Relaxed point defects in Al8SbAs7 (F-43m)

Each is one defect in a periodic cell, named by the atoms that it adds and removes. Nearby atoms may have rearranged, and its site needn't be the most stable one. Unless it was free, the lattice is the bulk crystal's, which may come from another functional.

Zn in place of one Al atom (Al31As28Sb4Zn, atomic moments summing to 0.5 μB), relaxed in r2SCAN:
64
Lattice="0 11.4845 0 -11.4845 0 0 0 0 11.4845" pbc="T T T"
As -2.886 2.877 0.011
Sb -5.742 5.741 0.001
As -0.004 5.729 -0.001
As -8.602 8.592 0.01
Sb -11.481 11.481 0.011
Al -4.321 1.42 1.43
Al -1.442 4.314 1.448
Al -10.061 7.16 1.431
Al -7.167 10.039 1.444
Zn -9.941 1.554 1.536
Al -7.251 4.228 1.464
Al -4.25 7.234 1.494
Al -1.495 9.985 1.509
As -8.633 11.436 2.848
As -2.879 0.001 2.875
As -5.752 2.861 2.863
As -0.045 2.853 2.854
As -8.619 5.727 2.86
As -2.884 5.741 2.877
As -11.481 8.6 2.877
As -5.742 8.599 2.878
Al -7.258 1.474 4.224
Al -10.006 4.227 4.227
Al -1.437 1.434 4.309
Al -4.324 4.301 4.306
Al -7.18 7.155 4.305
Al -1.5 7.234 4.255
Al -10.047 10.043 4.309
Al -4.247 9.983 4.252
As -8.622 2.858 5.73
As -2.88 2.867 5.737
As -5.748 5.732 5.74
Sb -0.002 5.738 5.742
As -8.611 8.6 5.735
Sb -5.746 11.475 5.74
As -0.003 11.478 5.735
As -2.873 8.61 5.757
Al -10.058 1.42 7.166
Al -4.244 1.501 7.242
Al -1.499 4.244 7.235
Al -7.18 4.299 7.166
Al -9.978 7.237 7.243
Al -4.316 7.163 7.174
Al -7.237 9.981 7.234
Al -1.426 10.054 7.174
As -8.606 0.005 8.605
As -11.475 2.872 8.604
As -5.749 2.865 8.606
As -8.614 5.731 8.606
As -2.873 5.743 8.613
As -5.735 8.608 8.61
As -0.006 8.618 8.627
As -2.861 11.473 8.628
Al -1.484 1.527 10.008
Al -4.257 4.248 9.99
Al -7.23 7.225 9.986
Al -9.953 9.993 10.007
Al -7.18 1.439 10.058
Al -10.04 4.301 10.057
Al -1.432 7.162 10.061
Al -4.316 10.046 10.061
As -8.626 2.856 11.455
As -2.867 8.611 11.478
As -5.749 11.476 11.482

Zn in place of one Al atom (Al31As28Sb4Zn, charge -1), relaxed in r2SCAN:
64
Lattice="0 11.4845 0 -11.4845 0 0 0 0 11.4845" pbc="T T T"
As -2.869 2.869 0.002
As -8.613 8.615 0.002
Al -4.307 1.433 1.428
Al -1.433 4.315 1.427
Al -10.051 7.176 1.427
Al -7.167 10.052 1.427
Al -9.99 1.494 1.486
Al -7.23 4.254 1.487
Al -4.25 7.235 1.487
Al -1.494 9.989 1.489
As -2.871 0.008 2.865
As -5.735 2.87 2.862
As -0.003 2.873 2.865
As -2.868 5.741 2.87
As -8.613 5.751 2.862
As -11.475 8.611 2.865
As -5.744 8.615 2.871
As -8.612 11.48 2.865
Al -7.233 1.493 4.246
Al -9.989 4.253 4.246
Al -1.435 1.433 4.31
Al -4.332 4.323 4.318
Al -7.159 7.151 4.32
Al -1.5 7.254 4.26
Al -10.052 10.05 4.311
Al -4.229 9.983 4.259
As -11.482 0.003 5.739
Sb -5.743 0 5.739
As -8.612 2.872 5.742
As -2.868 2.879 5.734
Sb -11.483 5.74 5.739
As -5.734 5.747 5.737
As -8.605 8.616 5.733
As -2.87 8.614 5.74
Al -7.155 4.329 7.143
Al -1.444 10.039 7.147
Al -10.05 1.432 7.165
Al -4.247 1.494 7.23
Al -9.99 7.236 7.229
Zn -4.303 7.176 7.168
Al -1.498 4.26 7.253
Al -7.223 9.984 7.254
As -8.614 0.013 8.608
As -11.47 2.869 8.607
As -5.74 2.883 8.606
As -8.603 5.743 8.607
As -2.866 5.748 8.605
As -5.734 8.616 8.605
As -0.006 8.614 8.609
As -2.87 11.477 8.609
Al -7.166 1.437 10.043
Al -1.492 1.492 9.984
Al -10.047 4.317 10.044
Al -4.222 4.266 9.977
Al -1.442 7.149 10.036
Al -7.218 7.261 9.976
Al -9.992 9.992 9.985
Al -4.335 10.04 10.037
As -5.738 0.008 11.482
Sb 0 0.002 11.481
As -8.609 2.874 11.473
As -11.478 5.745 11.483
Sb -5.741 5.742 11.474
As -2.868 8.614 11.471
